Crystal record: Mg3Be2Se4Te (Imm2)

This crystal was built from Cd3Zn2Se4Te (Imm2; itself a constructed crystal) by replacing Zn by Be, then replacing Cd by Mg.

Method
Our DFT code relaxed the cell in HSE06, with our DFT code's soft PAW datasets, plane waves to 420 eV, Gaussian smearing of 0.1 eV. That geometry also served for the hybrid HISS+SOC (our DFT code). A copy was also relaxed with r2SCAN (our DFT code).

Computing times, on virtual CPUs of a shared AMD EPYC server
Method | k-points | One run
HSE06 (our DFT code) | 7×7×7 | 97 s on 12 CPUs
r2SCAN (our DFT code) | 7×7×7 | 3.5 min on 1 CPU
MVS (VASP) | 7×7×7 | not given
HISS+SOC (our DFT code) | 4×4×4 | 4.3 min on 8 CPUs
One run is the wall time to compute the 10-atom cell from scratch, at fixed geometry with those k-points, plus any analysis of its bands, orbitals and charges, which differs between methods.

HISS is a doubly range-separated hybrid on PBE, with exact exchange only at middle range.

Structure
The crystal is orthorhombic (Imm2). Its primitive cell in fractional coordinates:
a, b, c = 4.003, 5.556, 11.015 Å; α, β, γ = 75.39°, 100.47°, 90°
Be 0.7926 0.2203 0.5853
Be 0.2074 0.8056 0.4147
Se 0.8849 0.9285 0.7697
Se 0.1151 0.6982 0.2303
Se 0.7139 0.022 0.4278
Se 0.2861 0.4498 0.5722
Mg 0 0.9916 0
Mg 0.6193 0.4119 0.2387
Mg 0.3807 0.6506 0.7613
Te 0.5 0.3218 0

Be has 4 Se at 2.23 to 2.36 Å.

Stability
At 0 K, the machine-learned potential PET-OMAD-S finds no imaginary vibration in a supercell of 80 atoms.

Properties
Property | HSE06 | r2SCAN | HISS+SOC
Band gap (eV) | 2.40 | 2.11 | 2.64
Formation energy (eV/atom) | −1.060 | −1.086 | n/a
Volume per atom (Å³) | 23.29 | 23.40 | n/a
Harmonic-mean electron mass (m_e) | n/a | 0.409 | n/a
Harmonic-mean hole mass (m_e) | n/a | 0.60 | n/a

In HSE06 the gap is direct. PBEsol in our DFT code disagrees on the band gap, giving 1.41 eV.